Relaxed structures from a DFT study of In on Mo's site at the 1/2⟨111⟩ edge dislocation in Mo (Im-3m)

They can include metastable forms and reference structures, such as a clean host or a free molecule. Learned potentials proposed many of the starting structures, and made any amorphous part.

The defect in the dipole's cell (InMo608), relaxed in PBEsol with the first 430 atoms held:
609
Lattice="39.4671 0 0 0.48 30.9928 -2.5555 0 0 7.6665" pbc="T T T"
Mo 0.737 15.525 -1.279
Mo 19.166 15.548 -1.276
Mo 3.352 15.666 -1.283
Mo 16.553 15.688 -1.271
Mo 5.978 15.79 -1.285
Mo 13.926 15.808 -1.269
Mo 8.623 15.868 -1.281
Mo 11.278 15.875 -1.274
Mo 0.596 20.058 -1.292
Mo 3.249 20.169 -1.292
Mo 16.651 20.191 -1.264
Mo 5.921 20.255 -1.288
Mo 8.605 20.305 -1.281
Mo 11.294 20.31 -1.274
Mo 13.979 20.27 -1.267
Mo 39.84 24.508 -1.276
Mo 3.116 24.606 -1.279
Mo 16.776 24.633 -1.279
Mo 5.853 24.684 -1.278
Mo 8.585 24.732 -1.278
Mo 11.314 24.739 -1.277
Mo 14.043 24.704 -1.277
Mo 36.798 28.696 -1.271
Mo 39.632 28.833 -1.274
Mo 19.711 28.874 -1.284
Mo 2.982 28.958 -1.275
Mo 16.897 29.002 -1.282
Mo 5.782 29.067 -1.276
Mo 8.563 29.141 -1.276
Mo 14.105 29.103 -1.283
Mo 11.332 29.156 -1.281
Mo 7.921 9.15 -0.061
Mo 0.536 0.027 -0.001
Mo 17.433 0.123 -0.001
Mo 3.369 0.162 -0.002
Mo 6.193 0.287 -0.003
Mo 14.602 0.259 -0.001
Mo 8.998 0.365 -0.001
Mo 11.792 0.355 -0.001
Mo 26 4.092 0.002
Mo 28.751 4.053 -0.001
Mo 31.499 4.063 -0.003
Mo 34.255 4.121 -0.004
Mo 23.237 4.174 0.003
Mo 37.024 4.211 -0.005
Mo 0.342 4.321 -0.009
Mo 20.457 4.281 0.006
Mo 3.151 4.448 -0.015
Mo 17.654 4.41 0.012
Mo 6.005 4.602 -0.018
Mo 14.806 4.567 0.015
Mo 11.882 4.737 0
Mo 8.942 4.756 -0.001
Mo 26.061 8.509 -0.007
Mo 28.769 8.474 -0.003
Mo 31.477 8.481 0.001
Mo 34.185 8.527 0.005
Mo 23.36 8.578 -0.009
Mo 36.887 8.604 0.007
Mo 20.668 8.673 -0.008
Mo 39.581 8.703 0.005
Mo 2.783 8.817 0
Mo 17.996 8.785 -0.003
Mo 15.368 8.926 0.015
Mo 5.402 8.957 -0.021
Mo 10.372 9.237 0.008
Mo 36.768 13.08 0.011
Mo 20.845 13.179 -0.012
Mo 39.395 13.207 0.009
Mo 2.541 13.349 0.006
Mo 18.233 13.32 -0.008
Mo 5.145 13.5 0.004
Mo 15.631 13.474 -0.004
Mo 7.76 13.626 0.002
Mo 13.021 13.609 -0.001
Mo 10.391 13.67 0
Mo 39.271 17.75 -0.011
Mo 2.426 17.883 -0.013
Mo 5.066 17.995 -0.012
Mo 15.719 17.981 0.014
Mo 7.724 18.072 -0.007
Mo 10.396 18.096 0.002
Mo 13.065 18.064 0.01
Mo 39.064 22.264 -0.007
Mo 2.286 22.367 -0.008
Mo 15.813 22.448 0.007
Mo 4.986 22.452 -0.007
Mo 7.693 22.509 -0.004
Mo 10.401 22.529 0.001
Mo 13.109 22.507 0.004
Mo 38.8 26.642 0.008
Mo 2.124 26.756 0.004
Mo 4.898 26.854 0.002
Mo 7.657 26.924 0.001
Mo 10.407 26.95 0
Mo 13.156 26.926 -0.003
Mo 15.914 26.857 -0.004
Mo 35.763 30.797 -0.001
Mo 21.696 30.924 -0.001
Mo 38.594 30.931 -0.001
Mo 12.836 9.119 0.058
Mo 4.847 6.682 1.25
Mo 7.726 6.818 1.226
Mo 30.587 1.847 1.276
Mo 25.041 1.926 1.281
Mo 27.819 1.855 1.279
Mo 33.362 1.905 1.274
Mo 22.242 2.038 1.281
Mo 36.157 2.006 1.274
Mo 38.969 2.127 1.272
Mo 19.421 2.17 1.283
Mo 2.33 2.26 1.269
Mo 16.58 2.319 1.285
Mo 5.179 2.408 1.269
Mo 8.033 2.543 1.271
Mo 13.721 2.477 1.281
Mo 10.875 2.571 1.279
Mo 25.12 6.316 1.276
Mo 27.85 6.268 1.276
Mo 30.578 6.262 1.276
Mo 33.309 6.298 1.277
Mo 22.385 6.396 1.278
Mo 36.044 6.367 1.277
Mo 19.643 6.496 1.283
Mo 38.785 6.46 1.275
Mo 2.066 6.567 1.267
Mo 16.886 6.612 1.296
Mo 14.068 6.742 1.31
Mo 11.056 6.852 1.3
Mo 27.882 10.699 1.27
Mo 30.571 10.69 1.277
Mo 33.258 10.725 1.284
Mo 22.534 10.842 1.262
Mo 25.2 10.752 1.264
Mo 35.934 10.801 1.29
Mo 38.594 10.906 1.29
Mo 1.764 11.03 1.288
Mo 19.887 10.957 1.265
Mo 17.268 11.093 1.27
Mo 4.369 11.178 1.281
Mo 14.681 11.264 1.281
Mo 6.945 11.353 1.271
Mo 12.107 11.42 1.286
Mo 9.524 11.462 1.274
Mo 38.463 15.43 1.279
Mo 1.608 15.573 1.275
Mo 17.425 15.642 1.284
Mo 4.225 15.71 1.271
Mo 6.857 15.822 1.271
Mo 14.804 15.772 1.287
Mo 9.509 15.879 1.276
Mo 12.163 15.86 1.284
Mo 1.477 20.097 1.264
Mo 4.138 20.201 1.263
Mo 14.872 20.248 1.29
Mo 6.814 20.276 1.27
Mo 9.502 20.311 1.276
Mo 12.19 20.302 1.284
Mo 1.288 24.542 1.279
Mo 4.029 24.635 1.277
Mo 6.765 24.704 1.276
Mo 9.495 24.739 1.278
Mo 12.223 24.732 1.278
Mo 14.953 24.684 1.278
Mo 37.745 28.743 1.284
Mo 1.106 28.876 1.282
Mo 3.917 28.997 1.28
Mo 17.833 28.961 1.272
Mo 6.712 29.097 1.28
Mo 12.255 29.145 1.275
Mo 15.033 29.074 1.272
Mo 9.486 29.154 1.278
Mo 37.95 4.246 2.55
Mo 1.275 4.361 2.545
Mo 4.096 4.495 2.539
Mo 6.971 4.659 2.537
Mo 26.964 8.493 2.55
Mo 21.564 8.639 2.547
Mo 24.26 8.552 2.547
Mo 6.254 9.014 2.521
Mo 8.748 9.203 2.507
Mo 19.102 13.271 2.546
Mo 0.676 17.796 2.544
Mo 3.303 17.923 2.542
Mo 5.95 18.025 2.544
Mo 0.491 22.3 2.548
Mo 3.185 22.398 2.547
Mo 5.887 22.475 2.549
Mo 1.48 0.072 2.554
Mo 18.378 0.075 2.554
Mo 4.312 0.206 2.554
Mo 15.544 0.216 2.554
Mo 7.13 0.321 2.553
Mo 12.727 0.331 2.556
Mo 9.93 0.373 2.554
Mo 24.16 4.143 2.558
Mo 26.917 4.074 2.557
Mo 29.666 4.051 2.554
Mo 32.417 4.078 2.552
Mo 35.176 4.148 2.552
Mo 21.386 4.243 2.561
Mo 18.592 4.365 2.566
Mo 15.761 4.51 2.57
Mo 12.871 4.684 2.567
Mo 9.923 4.78 2.555
Mo 29.671 8.472 2.554
Mo 32.38 8.492 2.558
Mo 35.087 8.55 2.561
Mo 37.787 8.635 2.562
Mo 1.008 8.739 2.56
Mo 18.882 8.746 2.551
Mo 3.665 8.86 2.552
Mo 16.235 8.876 2.562
Mo 13.665 9.045 2.599
Mo 11.18 9.222 2.593
Mo 35.006 13.008 2.566
Mo 37.646 13.12 2.566
Mo 0.801 13.253 2.564
Mo 3.409 13.399 2.561
Mo 16.498 13.422 2.551
Mo 6.015 13.547 2.559
Mo 13.892 13.569 2.553
Mo 8.635 13.652 2.557
Mo 11.269 13.661 2.556
Mo 16.6 17.945 2.569
Mo 13.952 18.041 2.567
Mo 8.614 18.086 2.55
Mo 11.287 18.092 2.56
Mo 16.712 22.421 2.562
Mo 8.596 22.52 2.553
Mo 11.304 22.526 2.557
Mo 14.012 22.491 2.56
Mo 39.732 26.682 2.562
Mo 3.05 26.791 2.558
Mo 16.837 26.826 2.55
Mo 5.819 26.882 2.557
Mo 8.574 26.938 2.556
Mo 11.323 26.948 2.554
Mo 14.074 26.907 2.552
Mo 36.706 30.841 2.555
Mo 39.539 30.976 2.555
Mo 28.742 1.844 3.833
Mo 25.969 1.896 3.836
Mo 31.511 1.86 3.83
Mo 34.292 1.935 3.829
Mo 23.177 1.997 3.836
Mo 37.092 2.045 3.829
Mo 20.364 2.124 3.837
Mo 0.443 2.17 3.827
Mo 3.277 2.308 3.824
Mo 17.53 2.267 3.84
Mo 14.674 2.425 3.839
Mo 6.132 2.458 3.825
Mo 8.98 2.568 3.826
Mo 11.822 2.555 3.837
Mo 26.031 6.296 3.831
Mo 28.759 6.262 3.831
Mo 31.488 6.269 3.831
Mo 34.22 6.318 3.832
Mo 23.297 6.366 3.832
Mo 36.957 6.397 3.832
Mo 0.233 6.494 3.828
Mo 20.558 6.461 3.835
Mo 2.987 6.605 3.816
Mo 17.809 6.572 3.845
Mo 5.788 6.724 3.801
Mo 8.73 6.847 3.791
Mo 26.093 10.73 3.821
Mo 28.778 10.691 3.827
Mo 31.467 10.697 3.834
Mo 34.152 10.747 3.842
Mo 23.421 10.809 3.817
Mo 36.823 10.834 3.845
Mo 20.767 10.916 3.819
Mo 39.476 10.945 3.845
Mo 18.138 11.045 3.824
Mo 2.636 11.076 3.842
Mo 5.231 11.236 3.833
Mo 15.54 11.203 3.832
Mo 7.805 11.399 3.826
Mo 12.967 11.376 3.841
Mo 10.387 11.468 3.835
Mo 36.719 15.337 3.837
Mo 39.334 15.478 3.833
Mo 2.48 15.62 3.828
Mo 18.296 15.595 3.837
Mo 15.679 15.732 3.841
Mo 5.101 15.752 3.825
Mo 7.739 15.848 3.828
Mo 13.045 15.837 3.841
Mo 10.394 15.881 3.835
Mo 39.184 20.016 3.82
Mo 2.362 20.134 3.819
Mo 5.028 20.23 3.821
Mo 15.762 20.221 3.846
Mo 7.709 20.293 3.827
Mo 10.398 20.313 3.834
Mo 13.085 20.288 3.841
Mo 38.925 24.473 3.838
Mo 2.202 24.575 3.833
Mo 4.942 24.661 3.832
Mo 7.675 24.72 3.832
Mo 10.405 24.741 3.833
Mo 13.133 24.72 3.833
Mo 15.864 24.66 3.832
Mo 38.689 28.789 3.839
Mo 2.045 28.918 3.836
Mo 18.771 28.919 3.827
Mo 4.851 29.034 3.835
Mo 15.964 29.04 3.828
Mo 7.638 29.122 3.835
Mo 13.179 29.128 3.829
Mo 10.409 29.159 3.832
Mo 15.018 6.695 3.86
Mo 12.106 6.833 3.881
Mo 19.324 0.027 5.11
Mo 2.425 0.117 5.11
Mo 5.254 0.248 5.109
Mo 16.488 0.17 5.109
Mo 8.065 0.348 5.109
Mo 13.663 0.298 5.111
Mo 10.86 0.369 5.109
Mo 25.081 4.116 5.113
Mo 27.834 4.061 5.111
Mo 30.582 4.054 5.108
Mo 33.335 4.097 5.107
Mo 22.313 4.207 5.115
Mo 36.099 4.179 5.106
Mo 19.526 4.322 5.119
Mo 38.878 4.283 5.103
Mo 2.211 4.403 5.099
Mo 5.047 4.546 5.093
Mo 16.71 4.458 5.126
Mo 13.843 4.626 5.127
Mo 7.948 4.712 5.099
Mo 10.895 4.772 5.108
Mo 25.16 8.528 5.103
Mo 27.866 8.482 5.106
Mo 30.574 8.474 5.11
Mo 33.283 8.508 5.114
Mo 22.462 8.607 5.102
Mo 35.988 8.576 5.117
Mo 19.774 8.708 5.104
Mo 38.685 8.668 5.117
Mo 1.898 8.776 5.114
Mo 17.114 8.829 5.112
Mo 4.54 8.907 5.101
Mo 14.512 8.981 5.139
Mo 7.095 9.082 5.061
Mo 9.574 9.234 5.087
Mo 35.888 13.042 5.121
Mo 19.972 13.224 5.099
Mo 38.521 13.163 5.121
Mo 1.672 13.3 5.119
Mo 4.277 13.45 5.115
Mo 17.365 13.37 5.104
Mo 14.762 13.523 5.107
Mo 6.886 13.59 5.114
Mo 12.146 13.64 5.111
Mo 9.513 13.667 5.112
Mo 38.4 17.703 5.101
Mo 1.55 17.84 5.099
Mo 17.478 17.906 5.124
Mo 4.184 17.96 5.098
Mo 14.837 18.013 5.123
Mo 6.836 18.051 5.101
Mo 9.504 18.094 5.109
Mo 12.177 18.081 5.118
Mo 1.388 22.334 5.103
Mo 4.085 22.426 5.103
Mo 6.79 22.494 5.105
Mo 9.499 22.527 5.11
Mo 12.207 22.519 5.113
Mo 14.913 22.471 5.117
Mo 37.864 26.6 5.121
Mo 1.196 26.72 5.116
Mo 3.974 26.824 5.113
Mo 17.761 26.792 5.105
Mo 6.739 26.905 5.112
Mo 9.491 26.947 5.111
Mo 12.239 26.94 5.108
Mo 14.993 26.884 5.107
Mo 34.821 30.755 5.111
Mo 37.65 30.886 5.111
Mo 20.75 30.972 5.11
Mo 12.011 9.179 5.168
Mo 6.746 6.771 6.35
Mo 29.665 1.842 6.388
Mo 26.895 1.872 6.391
Mo 32.435 1.88 6.385
Mo 24.11 1.959 6.391
Mo 35.223 1.969 6.385
Mo 21.304 2.08 6.392
Mo 38.03 2.085 6.383
Mo 1.385 2.214 6.382
Mo 18.477 2.218 6.394
Mo 4.227 2.357 6.38
Mo 15.628 2.372 6.396
Mo 7.084 2.505 6.384
Mo 12.77 2.521 6.391
Mo 9.927 2.575 6.386
Mo 24.209 6.34 6.387
Mo 26.94 6.28 6.386
Mo 29.668 6.26 6.387
Mo 32.398 6.281 6.387
Mo 35.132 6.341 6.387
Mo 21.472 6.427 6.389
Mo 37.871 6.428 6.387
Mo 1.149 6.53 6.381
Mo 18.727 6.533 6.397
Mo 3.913 6.644 6.367
Mo 15.956 6.653 6.412
Mo 13.098 6.794 6.433
Mo 9.837 6.851 6.375
Mo 26.987 10.712 6.378
Mo 29.674 10.688 6.385
Mo 32.363 10.709 6.392
Mo 24.31 10.779 6.374
Mo 35.044 10.772 6.399
Mo 21.649 10.878 6.373
Mo 37.71 10.868 6.401
Mo 0.888 10.987 6.401
Mo 19.011 11 6.377
Mo 3.505 11.125 6.396
Mo 16.403 11.146 6.383
Mo 6.089 11.297 6.385
Mo 13.826 11.325 6.396
Mo 8.665 11.438 6.381
Mo 11.248 11.452 6.396
Mo 37.592 15.383 6.391
Mo 27.087 19.595 -1.278
Mo 29.67 19.553 -1.276
Mo 32.268 19.597 -1.257
Mo 24.509 19.775 -1.287
Mo 34.842 19.766 -1.276
Mo 21.922 19.946 -1.276
Mo 37.439 19.924 -1.287
Mo 19.298 20.08 -1.267
Mo 25.061 24.295 -1.312
Mo 22.263 24.426 -1.299
Mo 37.089 24.399 -1.262
Mo 19.513 24.541 -1.284
Mo 28.256 28.45 -1.282
Mo 31.103 28.443 -1.272
Mo 33.949 28.55 -1.271
Mo 25.402 28.571 -1.285
Mo 22.548 28.729 -1.286
Mo 28.053 24.244 -1.233
Mo 31.334 24.151 -1.224
Mo 34.292 24.281 -1.245
Mo 26.392 21.929 -0.095
Mo 28.785 12.907 -0.007
Mo 31.459 12.917 0.004
Mo 23.47 13.049 -0.017
Mo 26.121 12.958 -0.013
Mo 34.122 12.976 0.009
Mo 28.807 17.337 -0.002
Mo 26.176 17.425 -0.008
Mo 31.427 17.358 0.001
Mo 34.056 17.454 0
Mo 23.569 17.566 -0.004
Mo 36.662 17.603 -0.006
Mo 20.965 17.722 0.004
Mo 18.35 17.861 0.011
Mo 28.89 21.824 -0.013
Mo 33.817 21.991 0.037
Mo 23.822 22.115 -0.017
Mo 36.409 22.141 0.008
Mo 21.182 22.253 -0.004
Mo 18.502 22.36 0.008
Mo 30.173 26.247 0.008
Mo 27.211 26.327 -0.004
Mo 33.111 26.349 0.016
Mo 24.32 26.482 -0.022
Mo 35.984 26.51 0.017
Mo 21.485 26.634 -0.016
Mo 18.688 26.757 -0.008
Mo 30.145 30.632 -0.001
Mo 27.347 30.671 -0.001
Mo 32.947 30.685 0.002
Mo 24.53 30.783 -0.003
Mo 31.318 21.797 0.095
Mo 26.016 24.256 1.238
Mo 23.193 24.387 1.25
Mo 27.908 15.144 1.27
Mo 30.566 15.117 1.278
Mo 25.265 15.217 1.266
Mo 33.213 15.183 1.285
Mo 35.846 15.292 1.284
Mo 22.645 15.352 1.269
Mo 20.034 15.495 1.275
Mo 30.542 19.549 1.29
Mo 27.959 19.567 1.263
Mo 33.126 19.649 1.29
Mo 25.371 19.713 1.263
Mo 35.701 19.824 1.275
Mo 22.792 19.897 1.276
Mo 20.177 20.038 1.285
Mo 38.309 19.972 1.266
Mo 17.536 20.156 1.29
Mo 29.125 24.188 1.282
Mo 32.366 24.197 1.326
Mo 35.233 24.32 1.307
Mo 38.009 24.435 1.286
Mo 20.428 24.504 1.268
Mo 17.688 24.605 1.275
Mo 29.204 28.439 1.278
Mo 26.354 28.528 1.276
Mo 32.05 28.472 1.284
Mo 34.9 28.597 1.284
Mo 23.497 28.676 1.269
Mo 20.654 28.828 1.27
Mo 27.177 21.856 2.409
Mo 27.008 12.933 2.545
Mo 24.353 13.016 2.539
Mo 21.718 13.132 2.541
Mo 27.048 17.381 2.546
Mo 37.53 17.653 2.547
Mo 24.678 22.058 2.505
Mo 22.063 22.21 2.55
Mo 25.283 26.425 2.534
Mo 22.424 26.587 2.537
Mo 19.617 26.718 2.546
Mo 29.677 12.906 2.552
Mo 32.35 12.928 2.562
Mo 29.679 17.328 2.555
Mo 32.308 17.381 2.556
Mo 24.444 17.524 2.552
Mo 34.926 17.502 2.553
Mo 21.832 17.667 2.555
Mo 19.224 17.817 2.564
Mo 29.667 21.776 2.597
Mo 32.135 21.865 2.623
Mo 34.666 22.047 2.579
Mo 37.292 22.185 2.552
Mo 19.4 22.327 2.557
Mo 28.209 26.266 2.563
Mo 31.163 26.267 2.56
Mo 34.079 26.408 2.574
Mo 36.927 26.557 2.569
Mo 28.283 30.648 2.556
Mo 31.079 30.641 2.557
Mo 25.473 30.738 2.552
Mo 33.884 30.719 2.557
Mo 22.643 30.874 2.554
Mo 28.794 15.127 3.828
Mo 31.447 15.137 3.836
Mo 26.145 15.188 3.821
Mo 34.094 15.212 3.84
Mo 23.515 15.303 3.822
Mo 20.904 15.447 3.828
Mo 28.835 19.518 3.815
Mo 31.411 19.569 3.847
Mo 26.248 19.677 3.824
Mo 33.983 19.708 3.84
Mo 23.647 19.827 3.821
Mo 36.57 19.876 3.825
Mo 21.052 19.994 3.839
Mo 18.416 20.118 3.844
Mo 26.99 24.202 3.772
Mo 30.328 24.166 3.827
Mo 24.12 24.347 3.794
Mo 21.347 24.466 3.82
Mo 18.598 24.575 3.827
Mo 30.153 28.43 3.837
Mo 27.305 28.479 3.83
Mo 33 28.506 3.84
Mo 24.448 28.623 3.827
Mo 35.852 28.648 3.841
Mo 21.6 28.778 3.825
Mo 33.339 24.238 3.876
Mo 36.168 24.361 3.852
In 28.036 21.91 5.011
Mo 25.425 21.983 5.045
Mo 27.897 12.92 5.103
Mo 30.569 12.907 5.111
Mo 25.235 12.985 5.096
Mo 33.236 12.952 5.12
Mo 22.594 13.093 5.095
Mo 30.561 17.334 5.114
Mo 27.925 17.351 5.109
Mo 33.184 17.413 5.112
Mo 25.303 17.464 5.101
Mo 22.701 17.619 5.108
Mo 35.795 17.552 5.107
Mo 20.095 17.77 5.118
Mo 35.551 22.097 5.121
Mo 22.92 22.16 5.098
Mo 38.175 22.224 5.107
Mo 20.28 22.29 5.113
Mo 17.612 22.392 5.116
Mo 29.196 26.241 5.112
Mo 32.14 26.301 5.132
Mo 26.239 26.361 5.089
Mo 23.373 26.535 5.092
Mo 35.034 26.459 5.128
Mo 20.548 26.677 5.099
Mo 29.214 30.635 5.111
Mo 26.411 30.7 5.109
Mo 32.011 30.657 5.112
Mo 23.588 30.827 5.109
Mo 30.61 21.748 5.173
Mo 33.016 21.918 5.169
Mo 29.679 15.121 6.388
Mo 27.026 15.162 6.378
Mo 32.333 15.155 6.394
Mo 24.393 15.265 6.377
Mo 34.971 15.251 6.396
Mo 21.773 15.397 6.382
